Relaxed structures from a DFT study of In on Mo's site at the top of the slip by 1/2[1-11] on (110) in Mo (Im-3m)

They can include metastable forms and reference structures, such as a clean host or a free molecule. Learned potentials proposed many of the starting structures, and made any amorphous part.

A guest at one site (InMo119), relaxed in r2SCAN with the slip held:
120
Lattice="7.2765 -5.1453 0 1.8191 10.2905 0 0.4548 -1.2863 22.4573" pbc="T T T"
Mo 5.457 -3.859 1.023
Mo 1.818 -1.285 1.022
Mo 4.548 -1.287 1.024
Mo 7.277 -1.286 1.021
Mo 0.909 1.286 1.025
Mo 3.638 1.287 1.023
Mo 6.367 1.286 1.026
Mo 2.728 3.86 1.022
Mo 5.458 3.859 1.018
Mo 8.187 3.859 1.022
Mo 1.819 6.432 1.018
Mo 4.548 6.431 1.028
Mo 7.279 -5.146 3.249
Mo 3.639 -2.57 3.247
Mo 5.458 -0.001 3.247
Mo 1.817 2.574 3.249
Mo 4.544 2.573 3.25
Mo 7.274 2.572 3.243
Mo 3.639 5.147 3.245
Mo 6.364 -2.572 3.251
Mo 2.732 -0.002 3.251
Mo 8.187 -0.002 3.251
Mo 6.37 5.144 3.251
Mo 2.727 7.72 3.252
Mo 5.456 -3.856 5.471
Mo 1.828 -1.291 5.475
Mo 4.548 -1.286 5.498
Mo 7.268 -1.283 5.475
Mo 0.91 1.287 5.465
Mo 3.64 1.283 5.471
Mo 6.364 1.29 5.473
Mo 2.728 3.86 5.472
Mo 5.457 3.858 5.479
Mo 8.187 3.857 5.472
Mo 1.819 6.432 5.473
Mo 4.55 6.429 5.473
Mo 7.261 -5.182 7.655
Mo 3.654 -2.584 7.692
Mo 6.383 -2.59 7.724
Mo 2.715 0.018 7.723
Mo 5.444 0.011 7.691
Mo 8.171 0.013 7.692
Mo 1.834 2.608 7.656
Mo 4.553 2.573 7.696
Mo 7.278 2.565 7.696
Mo 6.361 5.146 7.694
Mo 3.635 5.153 7.696
Mo 2.743 7.704 7.693
Mo 1.86 -1.412 9.909
Mo 4.549 -1.284 9.904
Mo 7.236 -1.162 9.911
In 0.91 1.287 9.949
Mo 6.39 1.326 9.927
Mo 2.705 3.863 9.916
Mo 5.457 3.86 9.908
Mo 8.206 3.857 9.915
Mo 1.82 6.431 9.949
Mo 4.524 6.394 9.928
Mo 5.39 -3.862 9.981
Mo 3.706 1.284 9.976
Mo 3.18 -1.263 12.347
Mo 5.914 -1.306 12.349
Mo 4.101 3.852 12.345
Mo 6.819 3.858 12.348
Mo 6.799 -3.823 12.378
Mo 2.293 1.257 12.377
Mo 5.015 1.296 12.384
Mo 7.719 1.257 12.367
Mo 1.388 3.88 12.37
Mo 5.902 6.419 12.383
Mo 3.196 6.459 12.366
Mo 2.249 8.985 12.367
Mo 4.999 -2.569 14.581
Mo 7.728 -2.574 14.579
Mo 1.367 0.002 14.581
Mo 4.096 -0.003 14.578
Mo 6.826 -0.004 14.59
Mo 3.184 2.576 14.582
Mo 5.915 2.577 14.582
Mo 8.639 2.575 14.576
Mo 2.278 5.141 14.575
Mo 4.999 5.141 14.583
Mo 7.73 5.142 14.581
Mo 4.089 7.722 14.587
Mo 6.821 -3.857 16.799
Mo 3.185 -1.284 16.803
Mo 5.909 -1.289 16.801
Mo 2.273 1.285 16.797
Mo 5.002 1.288 16.802
Mo 7.732 1.282 16.799
Mo 1.369 3.857 16.801
Mo 4.094 3.86 16.802
Mo 6.824 3.857 16.803
Mo 3.183 6.435 16.8
Mo 5.912 6.43 16.801
Mo 2.271 9.006 16.8
Mo 5.004 -2.573 19.029
Mo 7.731 -2.573 19.027
Mo 1.364 0 19.029
Mo 4.092 0 19.028
Mo 6.823 -0.001 19.027
Mo 3.185 2.574 19.031
Mo 5.912 2.572 19.026
Mo 8.641 2.572 19.03
Mo 2.274 5.146 19.029
Mo 5.003 5.146 19.029
Mo 7.73 5.146 19.028
Mo 4.091 7.718 19.025
Mo 6.822 -3.859 21.254
Mo 3.183 -1.287 21.255
Mo 5.912 -1.286 21.253
Mo 2.274 1.286 21.253
Mo 5.005 1.285 21.255
Mo 7.731 1.288 21.252
Mo 1.364 3.859 21.254
Mo 4.092 3.858 21.252
Mo 6.82 3.859 21.255
Mo 3.186 6.431 21.256
Mo 5.911 6.432 21.253
Mo 2.274 9.005 21.251

A guest at one site (InMo119), relaxed in r2SCAN with the slip held:
120
Lattice="7.2765 -5.1453 0 1.8191 10.2905 0 0.4548 -1.2863 22.4573" pbc="T T T"
Mo 5.455 -3.858 1.023
Mo 1.823 -1.288 1.021
Mo 4.547 -1.289 1.018
Mo 7.28 -1.289 1.021
Mo 0.909 1.286 1.022
Mo 3.635 1.288 1.022
Mo 6.365 1.284 1.017
Mo 2.73 3.862 1.015
Mo 5.461 3.857 1.021
Mo 8.186 3.859 1.022
Mo 1.817 6.435 1.023
Mo 4.548 6.434 1.018
Mo 7.277 -5.146 3.235
Mo 6.362 -2.57 3.241
Mo 2.733 -0.004 3.239
Mo 5.459 0.001 3.245
Mo 8.185 -0.001 3.25
Mo 1.821 2.574 3.246
Mo 4.547 2.573 3.25
Mo 7.275 2.572 3.246
Mo 3.639 5.145 3.245
Mo 6.363 5.149 3.24
Mo 2.733 7.714 3.24
Mo 3.638 -2.572 3.264
Mo 0.933 1.318 5.419
Mo 8.164 3.827 5.421
Mo 5.469 -3.867 5.495
Mo 1.808 -1.278 5.496
Mo 4.545 -1.287 5.466
Mo 7.27 -1.274 5.471
Mo 3.653 1.284 5.472
Mo 6.361 1.278 5.477
Mo 2.734 3.867 5.477
Mo 5.443 3.862 5.472
Mo 1.826 6.418 5.47
Mo 4.549 6.433 5.467
In 7.278 -5.145 7.727
Mo 3.638 -2.574 7.7
Mo 6.334 -2.499 7.706
Mo 2.8 0.001 7.709
Mo 5.469 0.013 7.702
Mo 8.186 0 7.704
Mo 1.805 2.565 7.696
Mo 4.548 2.573 7.699
Mo 7.29 2.581 7.695
Mo 3.626 5.131 7.704
Mo 6.297 5.146 7.708
Mo 2.76 7.645 7.707
Mo 5.466 -3.882 9.896
Mo 1.809 -1.268 9.897
Mo 7.269 -1.267 9.929
Mo 3.659 1.278 9.924
Mo 6.351 1.287 9.922
Mo 2.747 3.862 9.926
Mo 5.436 3.862 9.928
Mo 1.824 6.413 9.928
Mo 4.536 -1.299 9.956
Mo 0.922 1.366 10.015
Mo 8.176 3.788 10.018
Mo 4.56 6.441 9.956
Mo 7.735 1.293 12.345
Mo 1.36 3.85 12.345
Mo 6.816 -3.868 12.374
Mo 3.166 -1.297 12.35
Mo 5.916 -1.274 12.367
Mo 2.28 1.295 12.379
Mo 4.998 1.277 12.355
Mo 6.817 3.848 12.38
Mo 4.1 3.869 12.36
Mo 3.18 6.421 12.364
Mo 5.932 6.446 12.352
Mo 2.276 9.012 12.38
Mo 5 -2.572 14.578
Mo 7.732 -2.573 14.581
Mo 1.368 -0.003 14.582
Mo 4.095 -0.001 14.582
Mo 6.825 0 14.576
Mo 3.183 2.573 14.579
Mo 5.913 2.572 14.581
Mo 8.643 2.573 14.581
Mo 2.27 5.146 14.578
Mo 4.999 5.146 14.581
Mo 7.727 5.151 14.586
Mo 4.096 7.716 14.58
Mo 6.821 -3.86 16.799
Mo 3.183 -1.287 16.798
Mo 5.913 -1.285 16.8
Mo 2.275 1.288 16.802
Mo 5.002 1.286 16.798
Mo 7.731 1.286 16.801
Mo 1.365 3.858 16.799
Mo 4.095 3.859 16.8
Mo 6.82 3.857 16.797
Mo 3.182 6.431 16.798
Mo 5.912 6.434 16.801
Mo 2.275 9.005 16.801
Mo 5.002 -2.572 19.026
Mo 7.731 -2.57 19.028
Mo 1.364 -0.002 19.026
Mo 4.095 0.001 19.027
Mo 6.822 0 19.024
Mo 3.183 2.571 19.026
Mo 5.912 2.574 19.029
Mo 8.639 2.572 19.026
Mo 2.276 5.144 19.029
Mo 5.002 5.144 19.024
Mo 7.732 5.147 19.027
Mo 4.093 7.718 19.028
Mo 2.275 1.287 21.249
Mo 5.003 1.285 21.246
Mo 1.363 3.858 21.245
Mo 3.182 6.431 21.25
Mo 6.822 -3.861 21.251
Mo 3.183 -1.287 21.252
Mo 5.913 -1.286 21.255
Mo 7.733 1.286 21.25
Mo 4.093 3.86 21.256
Mo 6.82 3.858 21.251
Mo 5.913 6.433 21.252
Mo 2.274 9.006 21.252

A guest at one site (InMo119), relaxed in r2SCAN with the slip held:
120
Lattice="7.2765 -5.1453 0 1.8191 10.2905 0 0.4548 -1.2863 22.4573" pbc="T T T"
Mo 5.452 -3.856 1.011
Mo 1.825 -1.289 1.012
Mo 4.547 -1.286 1.037
Mo 7.27 -1.284 1.012
Mo 0.911 1.286 1.005
Mo 3.643 1.283 1.011
Mo 6.369 1.287 1.018
Mo 2.73 3.859 1.018
Mo 5.457 3.859 1.021
Mo 8.186 3.858 1.019
Mo 1.818 6.432 1.023
Mo 4.547 6.431 1.019
Mo 7.249 -5.181 3.186
Mo 3.639 -2.571 3.236
Mo 5.457 -0.002 3.236
Mo 8.181 0.013 3.247
Mo 1.844 2.608 3.187
Mo 4.562 2.571 3.245
Mo 6.353 5.147 3.246
Mo 2.735 7.705 3.247
Mo 6.383 -2.582 3.263
Mo 2.714 0.009 3.263
Mo 7.267 2.564 3.251
Mo 3.647 5.155 3.251
Mo 5.381 -3.854 5.483
Mo 1.848 -1.355 5.483
Mo 4.549 -1.286 5.483
Mo 7.247 -1.218 5.486
In 0.91 1.286 5.481
Mo 3.714 1.281 5.482
Mo 6.377 1.299 5.481
Mo 2.722 3.848 5.481
Mo 5.456 3.859 5.485
Mo 8.194 3.869 5.482
Mo 1.819 6.432 5.48
Mo 4.538 6.419 5.481
Mo 3.636 -2.571 7.724
Mo 6.383 -2.589 7.695
Mo 2.713 0.016 7.695
Mo 5.458 -0.001 7.724
Mo 8.18 0.011 7.711
Mo 4.566 2.57 7.711
Mo 7.272 2.565 7.706
Mo 6.349 5.149 7.711
Mo 3.642 5.153 7.706
Mo 2.735 7.706 7.711
Mo 7.254 -5.174 7.78
Mo 1.842 2.602 7.781
Mo 1.827 -1.285 9.942
Mo 4.549 -1.288 9.899
Mo 7.268 -1.287 9.943
Mo 6.369 1.28 9.934
Mo 2.736 3.862 9.923
Mo 5.456 3.86 9.92
Mo 8.177 3.86 9.922
Mo 1.818 6.433 9.924
Mo 4.546 6.437 9.934
Mo 5.448 -3.85 9.952
Mo 0.91 1.283 9.962
Mo 3.649 1.276 9.953
Mo 4.093 3.851 12.35
Mo 6.818 -3.858 12.373
Mo 3.191 -1.281 12.359
Mo 5.901 -1.291 12.358
Mo 2.277 1.291 12.368
Mo 5.006 1.294 12.371
Mo 7.731 1.282 12.357
Mo 1.361 3.86 12.353
Mo 6.825 3.863 12.35
Mo 3.183 6.433 12.357
Mo 5.908 6.424 12.371
Mo 2.279 9.004 12.353
Mo 5.002 -2.571 14.58
Mo 7.731 -2.574 14.577
Mo 1.365 0 14.579
Mo 4.092 -0.001 14.577
Mo 6.823 -0.003 14.578
Mo 3.183 2.576 14.582
Mo 5.913 2.572 14.575
Mo 8.639 2.573 14.576
Mo 2.275 5.144 14.574
Mo 5.003 5.146 14.578
Mo 7.732 5.144 14.576
Mo 4.091 7.72 14.575
Mo 6.821 -3.859 16.797
Mo 3.183 -1.286 16.797
Mo 5.912 -1.286 16.795
Mo 2.274 1.286 16.797
Mo 5.006 1.286 16.798
Mo 7.733 1.287 16.793
Mo 1.364 3.861 16.799
Mo 4.093 3.857 16.793
Mo 6.82 3.86 16.799
Mo 3.184 6.431 16.798
Mo 5.91 6.431 16.794
Mo 2.274 9.004 16.795
Mo 5.003 -2.572 19.025
Mo 7.732 -2.572 19.024
Mo 1.364 0 19.025
Mo 4.093 -0.001 19.024
Mo 6.822 0 19.028
Mo 3.184 2.572 19.023
Mo 5.912 2.573 19.018
Mo 8.641 2.573 19.023
Mo 2.274 5.146 19.017
Mo 5.002 5.146 19.028
Mo 7.731 5.144 19.023
Mo 4.092 7.718 19.024
Mo 5.911 -1.289 21.245
Mo 7.729 1.283 21.243
Mo 4.094 3.862 21.244
Mo 5.912 6.434 21.245
Mo 6.82 -3.858 21.251
Mo 3.187 -1.287 21.25
Mo 2.274 1.287 21.251
Mo 4.999 1.288 21.251
Mo 1.367 3.857 21.251
Mo 6.825 3.858 21.25
Mo 3.182 6.434 21.251
Mo 2.273 9.004 21.25

A guest at one site (InMo119), relaxed in r2SCAN with the slip held:
120
Lattice="7.2765 -5.1453 0 1.8191 10.2905 0 0.4548 -1.2863 22.4573" pbc="T T T"
Mo 5.472 -3.87 1.036
Mo 1.805 -1.277 1.037
Mo 4.547 -1.288 1.008
Mo 7.27 -1.274 1.019
Mo 0.935 1.322 0.958
Mo 3.652 1.285 1.018
Mo 6.359 1.277 1.022
Mo 8.162 3.824 0.959
Mo 2.737 3.869 1.022
Mo 5.443 3.86 1.017
Mo 1.825 6.418 1.019
Mo 4.548 6.434 1.008
Mo 6.291 5.151 3.25
In 7.276 -5.145 3.257
Mo 3.638 -2.573 3.254
Mo 6.339 -2.505 3.254
Mo 2.804 -0.004 3.25
Mo 5.467 0.015 3.254
Mo 8.186 0 3.253
Mo 1.812 2.56 3.254
Mo 4.548 2.573 3.255
Mo 7.284 2.584 3.253
Mo 3.628 5.13 3.255
Mo 2.758 7.65 3.254
Mo 5.472 -3.868 5.473
Mo 1.805 -1.277 5.473
Mo 4.549 -1.289 5.5
Mo 7.27 -1.274 5.49
Mo 3.652 1.285 5.491
Mo 6.36 1.276 5.486
Mo 8.159 3.824 5.549
Mo 2.736 3.869 5.486
Mo 5.444 3.86 5.491
Mo 1.825 6.419 5.489
Mo 4.547 6.433 5.501
Mo 0.936 1.322 5.55
Mo 7.277 -5.145 7.724
Mo 3.639 -2.572 7.693
Mo 6.363 -2.569 7.721
Mo 2.736 -0.006 7.721
Mo 5.456 -0.001 7.711
Mo 8.185 0.001 7.71
Mo 1.821 2.576 7.712
Mo 4.548 2.573 7.71
Mo 7.274 2.569 7.712
Mo 3.638 5.145 7.711
Mo 6.36 5.151 7.72
Mo 2.733 7.714 7.72
Mo 5.454 -3.856 9.926
Mo 1.821 -1.291 9.925
Mo 4.549 -1.291 9.938
Mo 7.281 -1.287 9.926
Mo 0.908 1.289 9.928
Mo 3.633 1.29 9.928
Mo 6.365 1.287 9.942
Mo 2.73 3.862 9.94
Mo 5.462 3.855 9.926
Mo 8.188 3.855 9.926
Mo 1.816 6.434 9.928
Mo 4.547 6.434 9.937
Mo 6.824 -3.859 12.354
Mo 3.18 -1.288 12.355
Mo 5.914 -1.283 12.355
Mo 2.278 1.285 12.36
Mo 5.005 1.278 12.358
Mo 7.732 1.287 12.366
Mo 1.365 3.854 12.36
Mo 4.093 3.863 12.361
Mo 6.817 3.861 12.353
Mo 3.181 6.429 12.354
Mo 5.913 6.436 12.356
Mo 2.272 9.007 12.355
Mo 5.003 -2.573 14.572
Mo 7.731 -2.571 14.577
Mo 1.364 -0.002 14.573
Mo 4.095 -0.001 14.577
Mo 6.823 0 14.572
Mo 3.184 2.571 14.573
Mo 5.91 2.575 14.579
Mo 8.639 2.573 14.572
Mo 2.275 5.145 14.579
Mo 5.003 5.145 14.572
Mo 7.731 5.147 14.574
Mo 4.092 7.718 14.575
Mo 6.821 -3.86 16.793
Mo 3.183 -1.286 16.793
Mo 5.913 -1.286 16.799
Mo 2.274 1.287 16.793
Mo 5.003 1.284 16.788
Mo 7.732 1.287 16.794
Mo 1.365 3.857 16.787
Mo 4.093 3.86 16.799
Mo 6.821 3.858 16.792
Mo 3.182 6.432 16.792
Mo 5.913 6.433 16.795
Mo 2.274 9.005 16.794
Mo 5.002 -2.576 19.018
Mo 7.733 -2.575 19.024
Mo 1.364 -0.001 19.023
Mo 4.09 0.001 19.024
Mo 6.82 -0.003 19.016
Mo 3.185 2.575 19.016
Mo 5.915 2.572 19.024
Mo 8.64 2.572 19.023
Mo 2.272 5.149 19.024
Mo 5.003 5.147 19.017
Mo 7.729 5.146 19.023
Mo 4.097 7.716 19.022
Mo 6.815 -3.856 21.24
Mo 3.189 -1.291 21.239
Mo 5.913 -1.285 21.248
Mo 2.275 1.288 21.247
Mo 7.731 1.284 21.246
Mo 4.092 3.859 21.248
Mo 6.816 3.863 21.239
Mo 3.189 6.428 21.24
Mo 2.274 9.004 21.234
Mo 5.002 1.287 21.25
Mo 1.364 3.859 21.25
Mo 5.912 6.431 21.265

A guest at one site (InMo119), relaxed in r2SCAN with the slip held:
120
Lattice="7.2765 -5.1453 0 1.8191 10.2905 0 0.4548 -1.2863 22.4573" pbc="T T T"
Mo 4.548 -1.286 1.026
Mo 7.247 -1.217 1.027
In 0.91 1.288 1.022
Mo 3.713 1.282 1.024
Mo 6.376 1.3 1.025
Mo 2.721 3.848 1.026
Mo 5.456 3.858 1.026
Mo 8.195 3.869 1.026
Mo 1.819 6.431 1.024
Mo 4.539 6.418 1.025
Mo 7.201 6.435 1.025
Mo 3.667 8.936 1.025
Mo 6.382 -2.582 3.243
Mo 2.713 0.009 3.243
Mo 7.249 -5.18 3.319
Mo 3.639 -2.571 3.27
Mo 5.456 -0.002 3.27
Mo 8.18 0.013 3.26
Mo 1.845 2.608 3.318
Mo 4.562 2.571 3.261
Mo 7.27 2.562 3.257
Mo 6.353 5.146 3.261
Mo 3.645 5.155 3.256
Mo 2.735 7.704 3.26
Mo 5.453 -3.854 5.497
Mo 1.824 -1.289 5.496
Mo 4.548 -1.287 5.473
Mo 7.272 -1.282 5.497
Mo 0.909 1.286 5.503
Mo 3.643 1.282 5.497
Mo 6.367 1.288 5.49
Mo 2.729 3.86 5.49
Mo 5.458 3.859 5.487
Mo 8.186 3.857 5.489
Mo 1.819 6.432 5.488
Mo 4.548 6.429 5.49
Mo 7.277 -5.146 7.709
Mo 3.638 -2.569 7.713
Mo 6.364 -2.572 7.709
Mo 2.73 -0.001 7.708
Mo 5.456 -0.002 7.714
Mo 8.188 -0.004 7.707
Mo 1.82 2.574 7.711
Mo 4.543 2.576 7.707
Mo 7.275 2.571 7.717
Mo 3.64 5.148 7.719
Mo 6.372 5.142 7.707
Mo 2.726 7.718 7.707
Mo 5.458 -3.857 9.924
Mo 1.819 -1.287 9.928
Mo 4.547 -1.287 9.925
Mo 7.278 -1.28 9.929
Mo 0.906 1.283 9.927
Mo 3.639 1.288 9.929
Mo 6.365 1.29 9.917
Mo 2.727 3.854 9.933
Mo 5.46 3.862 9.94
Mo 8.186 3.856 9.932
Mo 1.819 6.435 9.939
Mo 4.55 6.425 9.919
Mo 5.91 6.428 12.347
Mo 6.823 -3.859 12.353
Mo 3.184 -1.286 12.354
Mo 5.912 -1.288 12.351
Mo 2.274 1.289 12.354
Mo 5.005 1.287 12.353
Mo 7.734 1.282 12.352
Mo 1.362 3.86 12.362
Mo 4.09 3.859 12.355
Mo 6.822 3.859 12.364
Mo 3.183 6.433 12.361
Mo 2.273 9.007 12.354
Mo 5.003 -2.573 14.573
Mo 7.731 -2.573 14.573
Mo 1.364 0 14.573
Mo 4.093 0.001 14.57
Mo 6.82 0.001 14.577
Mo 3.183 2.572 14.571
Mo 5.913 2.572 14.566
Mo 8.641 2.572 14.574
Mo 2.275 5.146 14.566
Mo 5.003 5.145 14.578
Mo 7.731 5.145 14.571
Mo 4.094 7.718 14.57
Mo 6.819 -3.858 16.793
Mo 3.187 -1.287 16.793
Mo 5.911 -1.288 16.788
Mo 2.274 1.286 16.792
Mo 5 1.288 16.794
Mo 7.73 1.283 16.785
Mo 1.365 3.856 16.794
Mo 4.094 3.862 16.786
Mo 6.825 3.858 16.794
Mo 3.183 6.434 16.795
Mo 5.913 6.434 16.787
Mo 2.274 9.004 16.792
Mo 5.003 -2.573 19.037
Mo 7.725 -2.568 19.013
Mo 1.365 0 19.007
Mo 4.098 -0.005 19.011
Mo 6.823 0.002 19.02
Mo 3.182 2.574 19.018
Mo 5.912 2.572 19.022
Mo 8.642 2.572 19.019
Mo 2.273 5.145 19.024
Mo 5.002 5.143 19.021
Mo 7.726 5.15 19.012
Mo 4.098 7.714 19.013
Mo 5.911 -1.288 21.236
Mo 2.299 1.322 21.186
Mo 5.016 1.286 21.246
Mo 1.36 3.872 21.248
Mo 6.809 3.86 21.246
Mo 3.19 6.419 21.246
Mo 5.912 6.434 21.237
Mo 2.247 8.967 21.187
Mo 6.837 -3.868 21.264
Mo 3.17 -1.277 21.262
Mo 7.722 1.276 21.251
Mo 4.101 3.869 21.251
